Crystal record: Mn4Co3Fe (P4/mmm)

Mn4Co3Fe was built from Mn4Co3Ni (P4/mmm; itself a constructed crystal) by replacing Ni by Fe.

How was it computed?
The geometry is from PBEsol (VASP, 500 eV cutoff) under symmetry constraints. Values from the machine-learned potential PET-OMat-S follow a separate relaxation.

Computing times, on virtual CPUs of a shared AMD EPYC server
Method | k-points | One run
PBEsol (VASP) | 13×13×3 | not given
r2SCAN (our DFT code) | 13×13×3 | 79 s on 1 CPU
PET-OMat-S | n/a | under 1 s on 1 CPU
PBEsol+DMFT (w2dynamics) | 16×16×4 | not given
One run is the wall time to compute the 8-atom cell from scratch, at fixed geometry with those k-points, plus any analysis of its bands, orbitals and charges, which differs between methods. DMFT's k-points and times are for primitive cells, which can have fewer atoms, and one run covers its bands and all the iterations of its loop.

The formation energy's elemental references include antiferromagnetic fcc Mn. The anisotropy is the energy with the spins across an axis, as a mean over such directions, less that with them along it. Here that axis is the crystal's main axis of symmetry. It is the spin-orbit part alone, with no dipolar or shape energy, for a perfectly ordered crystal at 0 K, from the magnetic force theorem on a finer k-mesh than the one listed (in the first method, 23×23×6). In tests on 17 metals, PBEsol gave the measured sign for 16, but came within a factor of two for only 10. The spins were started parallel, and another order may lie lower.

What does the calculation predict?
Property | PBEsol | PET-OMat-S
Formation energy (eV/atom) | 0.038 | −0.016
Spin moment per atom (μB) | 1.87 | n/a
Volume per atom (Å³) | 10.97 | 11.40
Magnetocrystalline anisotropy (positive for an easy axis), in meV/atom | −0.010 | n/a

It has no band gap in PBEsol, and the states at the Fermi level are mainly Mn d and Co d. The hybrid HSE06 in our DFT code has no result, as its electronic state failed the program's own checks. Dynamical mean-field theory (PBEsol+DMFT in w2dynamics; U = 7.3 eV and J = 0.88 eV on Co d; U = 6.6 eV and J = 0.82 eV on Fe d; U = 6 eV and J = 0.76 eV on Mn d) describes the paramagnet at 600 K. Such results depend on U and J. The paramagnet is a bad metal, in which d electrons of Mn scatter too strongly to form quasiparticles, so it has no mass enhancement. It has unscreened d moments of up to 3.1 μB.

What is known of its stability?
At 0 K, PBEsol in our DFT code finds no imaginary vibration at the zone centre. In PBEsol it is unstable against its elements.

Where are the atoms?
The crystal is tetragonal (P4/mmm). Its primitive cell in POSCAR format:
Mn4Co3Fe
1.0
2.797 0 0
0 2.797 0
0 0 11.2193
Mn Co Fe
4 3 1
Direct
0 0 0.1257
0 0 0.8743
0 0 0.3773
0 0 0.6227
0.5 0.5 0
0.5 0.5 0.2512
0.5 0.5 0.7488
0.5 0.5 0.5